Relaxed crystal structures

Mg2FeSbO6 (R3), relaxed in r2SCAN+U:
{"group": "R3", "cell": {"a": 5.149, "c": 13.811}, "sites": [["Mg", "3a", 0, 0, 0], ["Mg", "3a", 0, 0, 0.4955], ["Fe", "3a", 0, 0, 0.2104], ["Sb", "3a", 0, 0, 0.7038], ["O", "9b", 0.0385, 0.3514, 0.7719], ["O", "9b", 0.042, 0.6813, 0.2741]]}

MgSi(BO3)2 (R-3), relaxed in r2SCAN+U:
{"group": "R-3", "cell": {"a": 4.486, "c": 14.096}, "sites": [["Mg", "3a", 0, 0, 0], ["Si", "3b", 0, 0, 0.5], ["B", "6c", 0, 0, 0.2388], ["O", "18f", 0.0106, 0.3794, 0.908]]}

FeGaAl2O6 (R3), relaxed in r2SCAN+U:
{"group": "R3", "cell": {"a": 4.902, "c": 13.225}, "sites": [["Al", "3a", 0, 0, 0], ["Al", "3a", 0, 0, 0.499], ["Fe", "3a", 0, 0, 0.2098], ["Ga", "3a", 0, 0, 0.7075], ["O", "9b", 0.0173, 0.3701, 0.7631], ["O", "9b", 0.0195, 0.6413, 0.2642]]}

FeSc(BO3)2 (R-3), relaxed in r2SCAN+U:
{"group": "R-3", "cell": {"a": 4.698, "c": 14.945}, "sites": [["Fe", "3a", 0, 0, 0], ["Sc", "3b", 0, 0, 0.5], ["B", "6c", 0, 0, 0.2538], ["O", "18f", 0.2971, 0.0084, 0.2525]]}

FeCr(BO3)2 (R-3), relaxed in r2SCAN+U:
{"group": "R-3", "cell": {"a": 4.609, "c": 14.406}, "sites": [["Fe", "3a", 0, 0, 0], ["Cr", "3b", 0, 0, 0.5], ["B", "6c", 0, 0, 0.2484], ["O", "18f", 0.2964, -0.0044, 0.2489]]}

FeAl(BO3)2 (R32), relaxed in r2SCAN+U:
{"group": "R32", "cell": {"a": 4.547, "c": 28.368}, "sites": [["Fe", "6c", 0, 0, 0.377], ["Al", "6c", 0, 0, 0.1268], ["B", "3a", 0, 0, 0], ["B", "3b", 0, 0, 0.5], ["B", "6c", 0, 0, 0.7536], ["O", "9d", 0.6984, 0, 0], ["O", "9e", 0.6956, 0, 0.5], ["O", "18f", 0.2944, -0.016, 0.7533]]}

FeAl(BO3)2 (C2), relaxed in r2SCAN+U:
{"group": "C2", "cell": {"a": 7.164, "b": 9.267, "c": 5.87, "beta": 113.7}, "sites": [["Fe", "2a", 0, 0, 0], ["Fe", "2a", 0, 0.55, 0], ["Al", "4c", 0.2801, 0.7229, 0.4509], ["B", "2b", 0, 0.4981, 0.5], ["B", "2b", 0, 0.9477, 0.5], ["B", "4c", 0.7292, 0.7763, 0.0497], ["O", "2b", 0, 0.3506, 0.5], ["O", "4c", 0.9158, 0.5733, 0.6349], ["O", "2b", 0, 0.0945, 0.5], ["O", "4c", 0.7879, 0.7024, 0.8923], ["O", "4c", 0.593, 0.3787, 0.3646], ["O", "4c", 0.6664, 0.7005, 0.2075], ["O", "4c", 0.2648, 0.9258, 0.9709]]}
